Relaxed structures from a DFT study of these cases:
- a 2-atom Ti cluster on bare β-Si3N4(0001)
- a single Ti adatom on bare β-Si3N4(0001)
- a 3-atom Ti cluster on bare β-Si3N4(0001)

They can include metastable forms and reference structures, such as a clean host or a free molecule. Learned potentials proposed many of the starting structures, and made any amorphous part.

A slab (H18N60Si45Ti, net moment 2 μB), relaxed in r2SCAN+rVV10 with the first 60 atoms held:
124
Lattice="13.1581 0 0 -6.5791 11.3953 0 0 0 25.8" pbc="T T F"
H 10.907 0.976 2
H 6.859 1.36 2
H 1.971 1.461 2
H 4.328 4.775 2
H 0.28 5.159 2
H 8.55 5.26 2
H -2.251 8.573 2
H 6.859 8.957 2
H 1.971 9.058 2
H 4.547 1.866 2.36
H -0.658 2.726 2.36
H 9.269 3.005 2.36
H -2.032 5.664 2.36
H 5.922 6.525 2.36
H 2.69 6.803 2.36
H 4.547 9.463 2.36
H -0.657 10.323 2.36
H -3.889 10.601 2.36
N 8.772 0 3.197
Si 10.487 0.212 3.197
Si 7.731 1.379 3.197
Si 1.52 2.207 3.197
N -0.204 2.392 3.197
N 4.609 2.426 3.197
N 8.752 2.779 3.197
N 2.193 3.798 3.197
Si 3.908 4.011 3.197
Si 1.152 5.177 3.197
Si 8.099 6.006 3.197
N -1.97 6.225 3.197
N 6.376 6.19 3.197
N 2.173 6.577 3.197
N -4.386 7.597 3.197
Si -2.672 7.809 3.197
Si 7.731 8.975 3.197
Si 1.52 9.804 3.197
N -0.204 9.989 3.197
N 4.609 10.023 3.197
N -4.406 10.375 3.197
N 4.386 0 4.649
N 10.985 1.02 4.649
N 1.97 1.372 4.649
N 6.782 1.406 4.649
Si 5.059 1.591 4.649
Si -1.152 2.42 4.649
Si 9.251 3.586 4.649
N -2.193 3.798 4.649
N 4.406 4.818 4.649
N 0.203 5.205 4.649
N 8.549 5.171 4.649
Si -1.52 5.39 4.649
Si 5.427 6.218 4.649
Si 2.672 7.384 4.649
N 4.386 7.597 4.649
N -2.173 8.617 4.649
N 1.97 8.969 4.649
N 6.782 9.003 4.649
Si 5.059 9.188 4.649
Si -1.152 10.017 4.649
Si -3.908 11.183 4.649
Si 10.495 0.189 6.076
Si 7.74 1.413 6.08
Si 1.493 2.211 6.074
N -0.234 2.37 6.111
N 4.643 2.404 6.107
N 8.751 2.817 6.115
N 2.187 3.808 6.119
Si 3.929 3.967 6.094
Si 1.165 5.196 6.077
Si 8.109 6.008 6.106
N -1.918 6.216 6.121
N 6.389 6.218 6.065
N 2.164 6.622 6.113
N -4.369 7.601 6.121
Si -2.645 7.789 6.08
Si 7.758 9 6.067
Si 1.47 9.811 6.067
N -0.244 9.949 6.121
N 4.633 9.997 6.122
N -4.421 10.419 6.111
N 2.19 11.39 6.127
N 6.805 1.321 7.54
N 2.029 1.444 7.532
N 4.391 4.828 7.488
Si 5.448 6.164 7.485
N 6.807 8.927 7.534
N 4.381 0.016 7.61
N 10.923 1.011 7.553
Si -1.164 2.412 7.643
Si 9.245 3.629 7.645
N -2.184 3.812 7.592
N 0.276 5.227 7.588
N 8.489 5.211 7.593
Si 2.652 7.429 7.579
N -2.272 8.63 7.556
N 1.99 9.023 7.553
Si 5.103 9.207 7.638
Si -1.201 10.013 7.648
Si -3.911 11.22 7.637
Si 5.056 1.623 7.671
Si -1.489 5.395 7.66
N 4.387 7.582 7.701
Si 7.918 1.48 8.802
Si 1.373 2.385 8.779
Si 1.454 5.198 8.808
Si -2.774 7.566 8.792
Si -5.189 9.052 8.774
Si 1.303 9.977 8.791
Si 3.849 11.375 8.802
N -0.215 2.382 9.021
N 4.719 2.492 9.035
N 8.81 2.784 9.035
N -1.956 6.213 9.045
N 6.233 6.277 9.032
N 2.364 6.568 9.049
N -4.425 10.432 9.03
Si 4.113 4.022 9.101
Si 7.934 5.956 9.096
N -0.269 9.966 9.052
N 4.597 9.968 9.055
N 8.721 7.593 9.247
N 8.754 0.002 9.261
N 2.234 3.782 9.261
Ti 4.397 6.549 9.757

A slab (H18N60Si45Ti, net moment 2 μB), relaxed in r2SCAN+rVV10 with the first 60 atoms held:
124
Lattice="13.1581 0 0 -6.5791 11.3953 0 0 0 25.8" pbc="T T F"
H 10.907 0.976 2
H 6.859 1.36 2
H 1.971 1.461 2
H 4.328 4.775 2
H 0.28 5.159 2
H 8.55 5.26 2
H -2.251 8.573 2
H 6.859 8.957 2
H 1.971 9.058 2
H 4.547 1.866 2.36
H -0.658 2.726 2.36
H 9.269 3.005 2.36
H -2.032 5.664 2.36
H 5.922 6.525 2.36
H 2.69 6.803 2.36
H 4.547 9.463 2.36
H -0.657 10.323 2.36
H -3.889 10.601 2.36
N 8.772 0 3.197
Si 10.487 0.212 3.197
Si 7.731 1.379 3.197
Si 1.52 2.207 3.197
N -0.204 2.392 3.197
N 4.609 2.426 3.197
N 8.752 2.779 3.197
N 2.193 3.798 3.197
Si 3.908 4.011 3.197
Si 1.152 5.177 3.197
Si 8.099 6.006 3.197
N -1.97 6.225 3.197
N 6.376 6.19 3.197
N 2.173 6.577 3.197
N -4.386 7.597 3.197
Si -2.672 7.809 3.197
Si 7.731 8.975 3.197
Si 1.52 9.804 3.197
N -0.204 9.989 3.197
N 4.609 10.023 3.197
N -4.406 10.375 3.197
N 4.386 0 4.649
N 10.985 1.02 4.649
N 1.97 1.372 4.649
N 6.782 1.406 4.649
Si 5.059 1.591 4.649
Si -1.152 2.42 4.649
Si 9.251 3.586 4.649
N -2.193 3.798 4.649
N 4.406 4.818 4.649
N 0.203 5.205 4.649
N 8.549 5.171 4.649
Si -1.52 5.39 4.649
Si 5.427 6.218 4.649
Si 2.672 7.384 4.649
N 4.386 7.597 4.649
N -2.173 8.617 4.649
N 1.97 8.969 4.649
N 6.782 9.003 4.649
Si 5.059 9.188 4.649
Si -1.152 10.017 4.649
Si -3.908 11.183 4.649
Si 1.508 9.833 6.042
N 8.781 0.023 6.096
Si 10.512 0.192 6.074
Si 7.749 1.413 6.07
Si 1.49 2.198 6.081
N -0.238 2.346 6.117
N 4.665 2.416 6.12
N 8.728 2.835 6.123
N 2.191 3.782 6.103
Si 3.908 3.982 6.07
Si 1.156 5.185 6.107
Si 8.065 6.015 6.07
N -1.951 6.22 6.105
N 6.338 6.153 6.119
N 2.152 6.613 6.105
N 8.751 7.606 6.108
Si -2.679 7.79 6.082
Si 7.739 9.015 6.078
N -0.219 9.956 6.119
N 4.655 10.017 6.115
N -4.418 10.43 6.123
N 4.276 4.849 7.536
N 0.225 5.086 7.534
N 8.613 5.259 7.549
N -2.316 8.668 7.513
N 6.789 8.932 7.548
N 2.118 9.095 7.477
N 10.893 1.048 7.55
N 6.825 1.285 7.555
N 2.048 1.441 7.56
Si 5.089 1.589 7.649
Si -1.16 2.425 7.648
Si 9.244 3.631 7.641
N -2.203 3.816 7.631
Si -1.476 5.379 7.59
Si 5.386 6.191 7.635
Si 2.638 7.418 7.593
N 4.357 7.582 7.628
Si 5.055 9.169 7.641
Si -1.173 9.956 7.619
Si -3.89 11.202 7.656
N -2.15 11.381 7.666
Si 1.417 9.95 8.736
Si 7.956 1.498 8.791
Si 1.357 2.4 8.796
Si 3.842 3.775 8.775
Si 7.877 6.164 8.776
Si 7.924 9.05 8.8
Si 3.875 11.392 8.796
N -1.771 6.406 8.941
N 1.813 6.812 8.938
N -0.227 2.349 9.035
N 4.691 2.439 9.034
N 6.301 6.134 9.04
Si -2.705 7.808 8.974
N -0.153 9.584 9
N 4.604 9.991 9.046
N -4.39 10.388 9.042
N 8.747 2.857 9.053
Si 1.067 5.253 9.126
N 8.754 0.017 9.255
N 2.205 3.83 9.258
N 8.723 7.582 9.251
Ti -0.106 7.338 9.569

A slab (H18N60Si45Ti), relaxed in PBEsol with the first 60 atoms held:
124
Lattice="13.1581 0 0 -6.5791 11.3953 0 0 0 25.8" pbc="T T F"
H 10.907 0.976 2
H 6.859 1.36 2
H 1.971 1.461 2
H 4.328 4.775 2
H 0.28 5.159 2
H 8.55 5.26 2
H -2.251 8.573 2
H 6.859 8.957 2
H 1.971 9.058 2
H 4.547 1.866 2.36
H -0.658 2.726 2.36
H 9.269 3.005 2.36
H -2.032 5.664 2.36
H 5.922 6.525 2.36
H 2.69 6.803 2.36
H 4.547 9.463 2.36
H -0.657 10.323 2.36
H -3.889 10.601 2.36
N 8.772 0 3.197
Si 10.487 0.212 3.197
Si 7.731 1.379 3.197
Si 1.52 2.207 3.197
N -0.204 2.392 3.197
N 4.609 2.426 3.197
N 8.752 2.779 3.197
N 2.193 3.798 3.197
Si 3.908 4.011 3.197
Si 1.152 5.177 3.197
Si 8.099 6.006 3.197
N -1.97 6.225 3.197
N 6.376 6.19 3.197
N 2.173 6.577 3.197
N -4.386 7.597 3.197
Si -2.672 7.809 3.197
Si 7.731 8.975 3.197
Si 1.52 9.804 3.197
N -0.204 9.989 3.197
N 4.609 10.023 3.197
N -4.406 10.375 3.197
N 4.386 0 4.649
N 10.985 1.02 4.649
N 1.97 1.372 4.649
N 6.782 1.406 4.649
Si 5.059 1.591 4.649
Si -1.152 2.42 4.649
Si 9.251 3.586 4.649
N -2.193 3.798 4.649
N 4.406 4.818 4.649
N 0.203 5.205 4.649
N 8.549 5.171 4.649
Si -1.52 5.39 4.649
Si 5.427 6.218 4.649
Si 2.672 7.384 4.649
N 4.386 7.597 4.649
N -2.173 8.617 4.649
N 1.97 8.969 4.649
N 6.782 9.003 4.649
Si 5.059 9.188 4.649
Si -1.152 10.017 4.649
Si -3.908 11.183 4.649
Si 1.511 9.844 6.043
N 8.785 0.033 6.107
Si 10.52 0.195 6.086
Si 7.742 1.416 6.079
Si 1.495 2.19 6.092
N -0.237 2.339 6.125
N 4.672 2.419 6.127
N 8.726 2.837 6.13
N 2.203 3.773 6.105
Si 3.918 3.986 6.077
Si 1.163 5.166 6.104
Si 8.07 6.016 6.077
N -1.953 6.228 6.099
N 6.338 6.155 6.125
N 2.146 6.606 6.109
N 8.745 7.61 6.12
Si -2.683 7.809 6.112
Si 7.731 9.019 6.093
N -0.216 9.964 6.124
N 4.663 10.015 6.128
N -4.429 10.441 6.134
N 4.271 4.869 7.544
N 0.227 5.022 7.52
Si -1.464 5.372 7.549
N -2.332 8.693 7.533
N 2.155 9.105 7.461
N 10.9 1.054 7.567
N 6.812 1.284 7.569
N 2.054 1.452 7.584
N -2.203 3.818 7.648
N 8.633 5.257 7.552
Si 2.617 7.42 7.592
N 6.786 8.919 7.573
Si -1.178 9.961 7.62
Si 5.073 1.603 7.666
Si -1.147 2.432 7.664
Si 9.241 3.624 7.65
Si 5.404 6.199 7.652
N 4.341 7.574 7.672
Si 5.047 9.168 7.665
Si -3.894 11.193 7.679
N -2.152 11.392 7.69
Si 1.445 9.916 8.746
Si 10.442 -0.001 8.812
Si 7.958 1.489 8.799
Si 1.358 2.44 8.805
Si 3.817 3.797 8.781
Si 7.913 6.192 8.776
Si -5.194 9.016 8.811
N -1.643 6.471 8.865
N 1.656 6.89 8.911
N -0.136 9.52 8.984
N -0.231 2.373 9.075
N 4.659 2.449 9.062
N 8.764 2.847 9.079
Si 0.99 5.288 9.122
N 6.328 6.147 9.059
Si -2.592 7.936 9.138
N 4.575 9.977 9.083
N -4.394 10.39 9.075
N 8.741 0.005 9.291
N 2.18 3.893 9.294
N -4.37 7.571 9.286
Ti -0.229 7.405 9.691

A slab (H18N60Si45Ti), relaxed in rev-vdW-DF2 with the first 60 atoms held:
124
Lattice="13.1581 0 0 -6.5791 11.3953 0 0 0 25.8" pbc="T T F"
H 10.907 0.976 2
H 6.859 1.36 2
H 1.971 1.461 2
H 4.328 4.775 2
H 0.28 5.159 2
H 8.55 5.26 2
H -2.251 8.573 2
H 6.859 8.957 2
H 1.971 9.058 2
H 4.547 1.866 2.36
H -0.658 2.726 2.36
H 9.269 3.005 2.36
H -2.032 5.664 2.36
H 5.922 6.525 2.36
H 2.69 6.803 2.36
H 4.547 9.463 2.36
H -0.657 10.323 2.36
H -3.889 10.601 2.36
N 8.772 0 3.197
Si 10.487 0.212 3.197
Si 7.731 1.379 3.197
Si 1.52 2.207 3.197
N -0.204 2.392 3.197
N 4.609 2.426 3.197
N 8.752 2.779 3.197
N 2.193 3.798 3.197
Si 3.908 4.011 3.197
Si 1.152 5.177 3.197
Si 8.099 6.006 3.197
N -1.97 6.225 3.197
N 6.376 6.19 3.197
N 2.173 6.577 3.197
N -4.386 7.597 3.197
Si -2.672 7.809 3.197
Si 7.731 8.975 3.197
Si 1.52 9.804 3.197
N -0.204 9.989 3.197
N 4.609 10.023 3.197
N -4.406 10.375 3.197
N 4.386 0 4.649
N 10.985 1.02 4.649
N 1.97 1.372 4.649
N 6.782 1.406 4.649
Si 5.059 1.591 4.649
Si -1.152 2.42 4.649
Si 9.251 3.586 4.649
N -2.193 3.798 4.649
N 4.406 4.818 4.649
N 0.203 5.205 4.649
N 8.549 5.171 4.649
Si -1.52 5.39 4.649
Si 5.427 6.218 4.649
Si 2.672 7.384 4.649
N 4.386 7.597 4.649
N -2.173 8.617 4.649
N 1.97 8.969 4.649
N 6.782 9.003 4.649
Si 5.059 9.188 4.649
Si -1.152 10.017 4.649
Si -3.908 11.183 4.649
N 8.789 0.026 6.109
Si 10.518 0.198 6.095
Si 7.748 1.408 6.082
Si 1.488 2.185 6.099
N -0.244 2.341 6.136
N 4.665 2.413 6.132
N 8.732 2.836 6.133
N 2.198 3.769 6.115
Si 3.915 3.981 6.082
Si 1.158 5.165 6.112
Si 8.066 6.008 6.083
N 6.337 6.147 6.133
N -1.946 6.228 6.118
N 2.155 6.596 6.108
N 8.742 7.603 6.117
Si -2.69 7.799 6.091
Si 7.729 9.016 6.095
Si 1.522 9.83 6.087
N -0.212 9.96 6.117
N 4.666 10.015 6.132
N -4.424 10.433 6.136
N 0.224 5.023 7.537
N -2.352 8.703 7.511
N 2.132 9.088 7.507
N 10.892 1.052 7.586
N 6.815 1.284 7.562
N 2.045 1.428 7.59
N 4.281 4.849 7.56
N 8.629 5.256 7.567
Si -1.457 5.393 7.593
Si 2.638 7.431 7.574
N 6.789 8.924 7.582
Si -1.16 9.956 7.6
Si 5.092 1.593 7.667
Si -1.158 2.429 7.684
Si 9.235 3.613 7.668
N -2.205 3.835 7.688
Si 5.401 6.187 7.661
N 4.358 7.57 7.671
Si 5.045 9.176 7.673
Si -3.885 11.184 7.681
N -2.144 11.38 7.693
Si 7.946 1.452 8.817
Si 1.37 2.387 8.844
Si 3.848 3.78 8.814
Si 7.905 6.152 8.816
Si 7.93 9.027 8.846
Si 3.832 11.392 8.842
N -1.589 6.537 8.927
N 1.711 6.806 8.894
N -0.152 9.423 8.933
Si -2.645 7.886 9.021
Si 1.53 9.708 9.018
N -0.225 2.38 9.091
N 4.677 2.422 9.078
N 8.735 2.831 9.083
Si 1.003 5.218 9.15
N 6.317 6.147 9.083
N 4.594 9.99 9.091
N -4.361 10.366 9.091
N 2.203 3.843 9.304
N 8.776 7.563 9.294
N 2.14 11.377 9.296
Ti 0.007 7.448 9.687

A slab (H18N60Si45Ti2, net moment 4 μB), relaxed in r2SCAN+rVV10 with the first 60 atoms held:
125
Lattice="13.1581 0 0 -6.5791 11.3953 0 0 0 25.8" pbc="T T F"
H 10.907 0.976 2
H 6.859 1.36 2
H 1.971 1.461 2
H 4.328 4.775 2
H 0.28 5.159 2
H 8.55 5.26 2
H -2.251 8.573 2
H 6.859 8.957 2
H 1.971 9.058 2
H 4.547 1.866 2.36
H -0.658 2.726 2.36
H 9.269 3.005 2.36
H -2.032 5.664 2.36
H 5.922 6.525 2.36
H 2.69 6.803 2.36
H 4.547 9.463 2.36
H -0.657 10.323 2.36
H -3.889 10.601 2.36
N 8.772 0 3.197
Si 10.487 0.212 3.197
Si 7.731 1.379 3.197
Si 1.52 2.207 3.197
N -0.204 2.392 3.197
N 4.609 2.426 3.197
N 8.752 2.779 3.197
N 2.193 3.798 3.197
Si 3.908 4.011 3.197
Si 1.152 5.177 3.197
Si 8.099 6.006 3.197
N -1.97 6.225 3.197
N 6.376 6.19 3.197
N 2.173 6.577 3.197
N -4.386 7.597 3.197
Si -2.672 7.809 3.197
Si 7.731 8.975 3.197
Si 1.52 9.804 3.197
N -0.204 9.989 3.197
N 4.609 10.023 3.197
N -4.406 10.375 3.197
N 4.386 0 4.649
N 10.985 1.02 4.649
N 1.97 1.372 4.649
N 6.782 1.406 4.649
Si 5.059 1.591 4.649
Si -1.152 2.42 4.649
Si 9.251 3.586 4.649
N -2.193 3.798 4.649
N 4.406 4.818 4.649
N 0.203 5.205 4.649
N 8.549 5.171 4.649
Si -1.52 5.39 4.649
Si 5.427 6.218 4.649
Si 2.672 7.384 4.649
N 4.386 7.597 4.649
N -2.173 8.617 4.649
N 1.97 8.969 4.649
N 6.782 9.003 4.649
Si 5.059 9.188 4.649
Si -1.152 10.017 4.649
Si -3.908 11.183 4.649
Si 10.481 0.173 6.066
Si 7.72 1.379 6.119
Si 1.501 2.218 6.073
N -0.234 2.37 6.12
N 4.622 2.412 6.107
N 8.774 2.748 6.055
N 2.176 3.813 6.122
Si 3.912 3.994 6.088
Si 1.172 5.226 6.071
Si 8.086 6.035 6.068
N -1.931 6.213 6.107
N 6.361 6.17 6.104
N 2.173 6.631 6.126
N -4.365 7.617 6.097
Si -2.645 7.802 6.12
Si 7.755 8.996 6.067
Si 1.483 9.782 6.088
N -0.236 9.966 6.121
N 4.649 10.007 6.118
N -4.418 10.424 6.115
N 2.172 11.376 6.143
N 8.648 5.2 7.429
N 10.89 1.034 7.528
Si 9.225 3.597 7.455
N 4.295 4.861 7.523
N 0.21 5.173 7.545
N 6.828 8.888 7.53
N 4.388 0.001 7.62
N 2.018 1.45 7.558
N 6.839 1.519 7.617
Si 5.08 1.572 7.602
Si -1.163 2.359 7.626
Si -1.512 5.403 7.585
Si 5.464 6.158 7.63
N -2.163 8.547 7.61
N 2.055 9.025 7.563
Si 5.118 9.172 7.642
Si -3.916 11.201 7.645
N 10.961 3.788 7.691
Si 2.72 7.402 7.658
N 4.451 7.572 7.674
Si -1.165 9.982 7.663
Si 1.3 2.359 8.789
Si 1.349 5.261 8.799
Si -5.161 9.012 8.758
Si 1.4 10.015 8.793
Si 3.887 11.359 8.778
N 4.736 2.585 8.941
N 6.49 5.68 8.935
N 8.782 2.939 8.99
Si 3.857 4.024 8.987
Si 8.193 5.9 9.028
N 2.213 6.582 9.045
N 4.71 10.015 9.035
N -0.18 10.068 9.019
N -4.438 10.421 9.024
N -0.287 2.361 9.062
N -2.106 6.041 9.059
Si -2.616 7.71 9.109
Si 7.75 1.487 9.244
Ti 6.453 3.586 9.196
N 8.751 7.573 9.201
N 8.84 0.034 9.283
N 2.124 3.788 9.26
Ti 10.1 4.343 9.734

A slab (H18N60Si45Ti2, net moment 2 μB), relaxed in r2SCAN+rVV10 with the first 60 atoms held:
125
Lattice="13.1581 0 0 -6.5791 11.3953 0 0 0 25.8" pbc="T T F"
H 10.907 0.976 2
H 6.859 1.36 2
H 1.971 1.461 2
H 4.328 4.775 2
H 0.28 5.159 2
H 8.55 5.26 2
H -2.251 8.573 2
H 6.859 8.957 2
H 1.971 9.058 2
H 4.547 1.866 2.36
H -0.658 2.726 2.36
H 9.269 3.005 2.36
H -2.032 5.664 2.36
H 5.922 6.525 2.36
H 2.69 6.803 2.36
H 4.547 9.463 2.36
H -0.657 10.323 2.36
H -3.889 10.601 2.36
N 8.772 0 3.197
Si 10.487 0.212 3.197
Si 7.731 1.379 3.197
Si 1.52 2.207 3.197
N -0.204 2.392 3.197
N 4.609 2.426 3.197
N 8.752 2.779 3.197
N 2.193 3.798 3.197
Si 3.908 4.011 3.197
Si 1.152 5.177 3.197
Si 8.099 6.006 3.197
N -1.97 6.225 3.197
N 6.376 6.19 3.197
N 2.173 6.577 3.197
N -4.386 7.597 3.197
Si -2.672 7.809 3.197
Si 7.731 8.975 3.197
Si 1.52 9.804 3.197
N -0.204 9.989 3.197
N 4.609 10.023 3.197
N -4.406 10.375 3.197
N 4.386 0 4.649
N 10.985 1.02 4.649
N 1.97 1.372 4.649
N 6.782 1.406 4.649
Si 5.059 1.591 4.649
Si -1.152 2.42 4.649
Si 9.251 3.586 4.649
N -2.193 3.798 4.649
N 4.406 4.818 4.649
N 0.203 5.205 4.649
N 8.549 5.171 4.649
Si -1.52 5.39 4.649
Si 5.427 6.218 4.649
Si 2.672 7.384 4.649
N 4.386 7.597 4.649
N -2.173 8.617 4.649
N 1.97 8.969 4.649
N 6.782 9.003 4.649
Si 5.059 9.188 4.649
Si -1.152 10.017 4.649
Si -3.908 11.183 4.649
N 8.791 0.015 6.103
Si 10.506 0.196 6.078
Si 7.756 1.405 6.066
Si 1.489 2.187 6.084
N -0.241 2.352 6.126
N 4.662 2.412 6.118
N 8.75 2.827 6.122
N 2.193 3.769 6.108
Si 3.912 3.971 6.066
Si 1.153 5.155 6.104
Si 8.071 6.015 6.073
N -1.94 6.219 6.115
N 6.333 6.166 6.127
N 2.176 6.562 6.065
N 8.75 7.603 6.105
Si -2.672 7.795 6.097
Si 7.752 9.015 6.07
Si 1.495 9.823 6.081
N -0.224 9.97 6.106
N 4.658 10.012 6.118
N -4.421 10.431 6.12
N 6.826 1.295 7.531
N 4.299 4.83 7.539
Si 2.608 7.405 7.487
N -2.34 8.689 7.511
N 2.064 9.033 7.469
N 10.946 0.986 7.585
N 2.054 1.429 7.552
Si 5.107 1.573 7.641
Si 9.253 3.626 7.649
N 0.272 5.146 7.568
N 8.596 5.253 7.557
Si -1.448 5.411 7.623
Si 5.404 6.159 7.643
N 6.801 8.946 7.552
Si 5.086 9.173 7.597
Si -1.152 9.948 7.618
Si -1.156 2.42 7.669
N -2.184 3.829 7.654
N 4.356 7.581 7.726
Si -3.872 11.195 7.653
N -2.144 11.378 7.661
Si 7.963 1.46 8.767
Si 1.379 2.369 8.801
Si 3.87 3.74 8.773
Si 7.895 6.184 8.784
Si -5.189 9.048 8.792
Si 3.786 11.358 8.802
N -0.162 9.505 8.947
N -0.205 2.364 9.046
N 4.729 2.416 9.04
N 8.745 2.83 9.036
N -1.686 6.469 8.954
N 2.078 6.716 8.974
Si -2.631 7.863 9.033
N -4.414 10.422 9.048
N 6.306 6.171 9.063
Si 1.523 9.665 9.083
N 4.515 9.899 9.055
Si 1.121 5.212 9.174
N 8.751 7.585 9.246
N 2.14 11.393 9.238
N 2.242 3.783 9.265
Ti 0.06 7.414 9.548
Ti 3.458 8.111 9.839

A slab (H18N60Si45Ti2, net moment 2 μB), relaxed in PBEsol with the first 60 atoms held:
125
Lattice="13.1581 0 0 -6.5791 11.3953 0 0 0 25.8" pbc="T T F"
H 10.907 0.976 2
H 6.859 1.36 2
H 1.971 1.461 2
H 4.328 4.775 2
H 0.28 5.159 2
H 8.55 5.26 2
H -2.251 8.573 2
H 6.859 8.957 2
H 1.971 9.058 2
H 4.547 1.866 2.36
H -0.658 2.726 2.36
H 9.269 3.005 2.36
H -2.032 5.664 2.36
H 5.922 6.525 2.36
H 2.69 6.803 2.36
H 4.547 9.463 2.36
H -0.657 10.323 2.36
H -3.889 10.601 2.36
N 8.772 0 3.197
Si 10.487 0.212 3.197
Si 7.731 1.379 3.197
Si 1.52 2.207 3.197
N -0.204 2.392 3.197
N 4.609 2.426 3.197
N 8.752 2.779 3.197
N 2.193 3.798 3.197
Si 3.908 4.011 3.197
Si 1.152 5.177 3.197
Si 8.099 6.006 3.197
N -1.97 6.225 3.197
N 6.376 6.19 3.197
N 2.173 6.577 3.197
N -4.386 7.597 3.197
Si -2.672 7.809 3.197
Si 7.731 8.975 3.197
Si 1.52 9.804 3.197
N -0.204 9.989 3.197
N 4.609 10.023 3.197
N -4.406 10.375 3.197
N 4.386 0 4.649
N 10.985 1.02 4.649
N 1.97 1.372 4.649
N 6.782 1.406 4.649
Si 5.059 1.591 4.649
Si -1.152 2.42 4.649
Si 9.251 3.586 4.649
N -2.193 3.798 4.649
N 4.406 4.818 4.649
N 0.203 5.205 4.649
N 8.549 5.171 4.649
Si -1.52 5.39 4.649
Si 5.427 6.218 4.649
Si 2.672 7.384 4.649
N 4.386 7.597 4.649
N -2.173 8.617 4.649
N 1.97 8.969 4.649
N 6.782 9.003 4.649
Si 5.059 9.188 4.649
Si -1.152 10.017 4.649
Si -3.908 11.183 4.649
N 8.786 0.022 6.114
Si 10.509 0.214 6.125
Si 7.746 1.405 6.078
Si 1.486 2.174 6.1
N -0.239 2.366 6.133
N 4.656 2.408 6.126
N 8.746 2.828 6.125
N 2.187 3.764 6.141
Si 3.911 3.971 6.073
Si 1.152 5.155 6.113
Si 8.082 6.01 6.083
N -1.948 6.226 6.109
N 6.345 6.162 6.124
N 2.2 6.535 6.057
N 8.744 7.606 6.128
Si -2.68 7.807 6.106
Si 7.749 9.027 6.081
Si 1.507 9.831 6.075
N -0.222 9.963 6.117
N 4.648 10.02 6.11
N -4.417 10.443 6.136
N 2.073 8.983 7.431
N 6.813 1.296 7.547
N 4.306 4.848 7.532
Si 2.656 7.376 7.468
N -2.365 8.709 7.522
N 10.985 0.954 7.624
N 2.051 1.434 7.588
N -2.179 3.826 7.646
N 8.598 5.241 7.576
N 0.287 5.263 7.604
Si -1.459 5.399 7.592
Si 5.429 6.161 7.634
N 6.793 8.978 7.56
Si 5.072 9.215 7.591
Si -1.146 9.937 7.623
Si 5.098 1.594 7.666
Si -1.162 2.394 7.683
Si 9.254 3.598 7.661
N 4.397 7.597 7.69
Si -3.865 11.194 7.685
N -2.126 11.376 7.714
Si 8.008 1.383 8.758
Si 1.382 2.452 8.808
Si 3.835 3.796 8.793
Si 7.892 6.191 8.794
Si -5.218 9.055 8.82
N -1.761 6.475 8.902
N -0.102 9.352 8.934
N 8.769 2.779 9.046
N 2.322 6.696 9.03
Si 1.642 9.608 9.041
Si 10.514 0.103 9.114
N 4.659 2.438 9.058
N -0.206 2.455 9.068
N 6.294 6.192 9.085
Si -2.68 7.948 9.103
N 4.465 9.827 9.083
N -4.368 10.393 9.093
Si 1.132 5.385 9.21
N 2.14 11.314 9.225
N 2.208 3.886 9.321
N 8.727 7.594 9.306
Ti -0.371 7.537 9.651
Ti 3.599 8.081 9.711
